Relaxed crystal structures

Zr2SBr2 (P63/mmc), relaxed in r2SCAN+D4:
{"group": "P6_3/mmc", "cell": {"a": 3.511, "c": 20.825}, "sites": [["Zr", "4f", "1/3", "2/3", 0.6695], ["S", "2c", "1/3", "2/3", 0.25], ["Br", "4f", "1/3", "2/3", 0.0803]]}

Hf2SBr2 (P63/mmc), relaxed in r2SCAN+D4:
{"group": "P6_3/mmc", "cell": {"a": 3.453, "c": 20.785}, "sites": [["Hf", "4f", "1/3", "2/3", 0.6704], ["S", "2c", "1/3", "2/3", 0.25], ["Br", "4f", "1/3", "2/3", 0.0808]]}

Hf2SeBr2 (P63/mmc), relaxed in r2SCAN+D4:
{"group": "P6_3/mmc", "cell": {"a": 3.513, "c": 21.108}, "sites": [["Hf", "4f", "1/3", "2/3", 0.6666], ["Se", "2c", "1/3", "2/3", 0.25], ["Br", "4f", "1/3", "2/3", 0.0793]]}

Zr2TeBr2 (P63/mmc), relaxed in r2SCAN+D4:
{"group": "P6_3/mmc", "cell": {"a": 3.676, "c": 21.589}, "sites": [["Zr", "4f", "1/3", "2/3", 0.6601], ["Te", "2c", "1/3", "2/3", 0.25], ["Br", "4f", "1/3", "2/3", 0.0767]]}

Zr2SBr2 (R-3m), relaxed in r2SCAN+D4:
{"group": "R-3m", "cell": {"a": 3.509, "c": 31.296}, "sites": [["Zr", "6c", 0, 0, 0.2794], ["S", "3a", 0, 0, 0], ["Br", "6c", 0, 0, 0.1132]]}

GeC2Br2 (P-3m1), relaxed in r2SCAN+D4:
{"group": "P-3m1", "cell": {"a": 4.214, "c": 22.232}, "sites": [["C", "6g", 0.3333, 0, 0], ["Ge", "1b", 0, 0, 0.5], ["Ge", "2c", 0, 0, 0.2238], ["Br", "2d", "1/3", "2/3", 0.1551], ["Br", "2d", "1/3", "2/3", 0.4314], ["Br", "2d", "1/3", "2/3", 0.7079]]}

CdC2Br2 (P-3m1), relaxed in r2SCAN+D4:
{"group": "P-3m1", "cell": {"a": 4.202, "c": 21.955}, "sites": [["C", "6g", 0.3333, 0, 0], ["Cd", "1b", 0, 0, 0.5], ["Cd", "2c", 0, 0, 0.224], ["Br", "2d", "1/3", "2/3", 0.1573], ["Br", "2d", "1/3", "2/3", 0.4334], ["Br", "2d", "1/3", "2/3", 0.7095]]}

CdC2Br2 (R-3m), relaxed in r2SCAN+D4:
{"group": "R-3m", "cell": {"a": 4.202, "c": 65.921}, "sites": [["C", "18f", 0.3333, 0, 0], ["Cd", "3b", 0, 0, 0.5], ["Cd", "6c", 0, 0, 0.0746], ["Br", "6c", 0, 0, 0.2809], ["Br", "6c", 0, 0, 0.43], ["Br", "6c", 0, 0, 0.1445]]}

La2GeBr2 (P-3m1), relaxed in r2SCAN+D4:
{"group": "P-3m1", "cell": {"a": 4.425, "c": 9.985}, "sites": [["La", "2d", "1/3", "2/3", 0.1705], ["Ge", "1a", 0, 0, 0], ["Br", "2d", "1/3", "2/3", 0.6535]]}

Hf2TeBr2 (P63/mmc), relaxed in r2SCAN:
{"group": "P6_3/mmc", "cell": {"a": 3.628, "c": 21.974}, "sites": [["Hf", "4f", "1/3", "2/3", 0.6622], ["Te", "2c", "1/3", "2/3", 0.25], ["Br", "4f", "1/3", "2/3", 0.0797]]}

CdC2Br2 (P-3m1), relaxed in vdW-DF-cx:
{"group": "P-3m1", "cell": {"a": 4.218, "c": 21.667}, "sites": [["C", "6g", 0.3333, 0, 0], ["Cd", "1b", 0, 0, 0.5], ["Cd", "2c", 0, 0, 0.2256], ["Br", "2d", "1/3", "2/3", 0.1582], ["Br", "2d", "1/3", "2/3", 0.4329], ["Br", "2d", "1/3", "2/3", 0.7077]]}
